Relaxed surfaces of Sr2Cu3O5 (Cmmm)

Miller indices refer to the conventional cell with roughly a = 3.9 Å, b = 19.4 Å, c = 3.5 Å. A slab's termination, or an adsorbate's site, needn't be the most stable one. Unless it was free, the lattice is the bulk crystal's, which may come from another functional.

A (001) slab (18 Cu, 30 O and 12 Sr atoms), relaxed in RPBE:
60
Lattice="8.0028 0 0 2.0004 9.885 0 0 0 26.1512" pbc="T T F"
Sr 8.016 1.852 8.046
Sr 5.988 8.033 8.046
O 8.035 4.068 8.954
O 5.97 5.817 8.954
Cu 5.957 3.905 9.173
Cu 8.048 5.98 9.173
Cu 2.033 3.907 9.3
Cu 3.969 5.978 9.3
O 3.984 4.062 9.36
O 2.018 5.823 9.36
Cu 2.001 0 9.524
Cu 6.002 0 9.511
O 6.152 2.024 9.548
O 7.852 7.861 9.548
O 7.998 0.014 9.583
O 1.859 2.004 9.561
O 4.143 7.881 9.561
O 6.007 9.871 9.583
Sr 4.009 2.051 11.14
Sr 1.992 7.834 11.14
Sr 8 1.991 11.39
Sr 6.005 7.894 11.39
Cu 2.001 0 13.076
Cu 6.002 0 13.076
O 7.999 0.032 13.076
O 2.026 2.01 13.076
O 5.977 2.018 13.076
Cu 2.019 3.929 13.076
Cu 5.984 3.938 13.076
O 4 4.034 13.076
O 8.004 4.019 13.076
O 2.001 5.851 13.076
O 6.001 5.866 13.076
Cu 8.021 5.947 13.076
Cu 3.982 5.956 13.076
O 3.976 7.875 13.076
O 8.027 7.867 13.076
O 6.005 9.853 13.076
Sr 8 1.991 14.761
Sr 6.005 7.894 14.761
Sr 4.009 2.051 15.011
Sr 1.992 7.834 15.011
Cu 2.001 0 16.627
Cu 6.002 0 16.64
O 7.998 0.014 16.568
O 1.859 2.004 16.59
O 6.152 2.024 16.603
O 4.143 7.881 16.59
O 7.852 7.861 16.603
O 6.007 9.871 16.568
O 3.984 4.062 16.791
O 2.018 5.823 16.791
Cu 2.033 3.907 16.851
Cu 3.969 5.978 16.851
Cu 5.957 3.905 16.978
Cu 8.048 5.98 16.978
O 8.035 4.068 17.197
O 5.97 5.817 17.197
Sr 8.016 1.852 18.106
Sr 5.988 8.033 18.106

A (001) slab with O added as an adsorbate (18 Cu, 31 O and 12 Sr atoms, net moment 1.3 μB), relaxed in RPBE with the first 42 atoms held:
61
Lattice="8.0028 0 0 2.0004 9.885 0 0 0 26.1512" pbc="T T F"
Sr 8.016 1.852 6.796
Sr 5.988 8.033 6.796
O 8.035 4.068 7.704
O 5.97 5.817 7.704
Cu 5.957 3.905 7.923
Cu 8.048 5.98 7.923
Cu 2.033 3.907 8.05
O 3.984 4.062 8.11
O 2.018 5.823 8.11
Cu 3.969 5.978 8.05
Cu 2.001 0 8.274
Cu 6.002 0 8.261
O 7.998 0.014 8.333
O 1.859 2.004 8.311
O 6.152 2.024 8.298
O 4.143 7.881 8.311
O 7.852 7.861 8.298
O 6.007 9.871 8.333
Sr 4.009 2.051 9.89
Sr 1.992 7.834 9.89
Sr 8 1.991 10.14
Sr 6.005 7.894 10.14
Cu 2.001 0 11.826
Cu 6.002 0 11.826
O 7.999 0.032 11.826
O 2.026 2.01 11.826
O 5.977 2.018 11.826
Cu 2.019 3.929 11.826
Cu 5.984 3.938 11.826
O 4 4.034 11.826
O 8.004 4.019 11.826
O 2.001 5.851 11.826
O 6.001 5.866 11.826
Cu 8.021 5.947 11.826
Cu 3.982 5.956 11.826
O 3.976 7.875 11.826
O 8.027 7.867 11.826
O 6.005 9.853 11.826
Sr 8 1.991 13.511
Sr 6.005 7.894 13.511
Sr 4.009 2.051 13.761
Sr 1.992 7.834 13.761
O 7.941 0.009 15.207
O 1.86 2.055 15.207
O 4.142 7.83 15.207
O 6.064 9.876 15.207
Cu 6.002 0 15.365
O 6.193 2.01 15.369
O 7.812 7.875 15.368
Cu 2.001 0 15.525
Cu 2.012 3.912 15.58
O 3.988 4.073 15.559
O 2.015 5.812 15.56
Cu 3.991 5.973 15.581
Cu 5.983 3.874 15.784
Cu 8.023 6.011 15.785
O 8.04 4.088 15.995
O 5.966 5.797 15.994
Sr 8.229 1.674 17.004
Sr 5.776 8.211 17.004
O 2.001 0 17.473
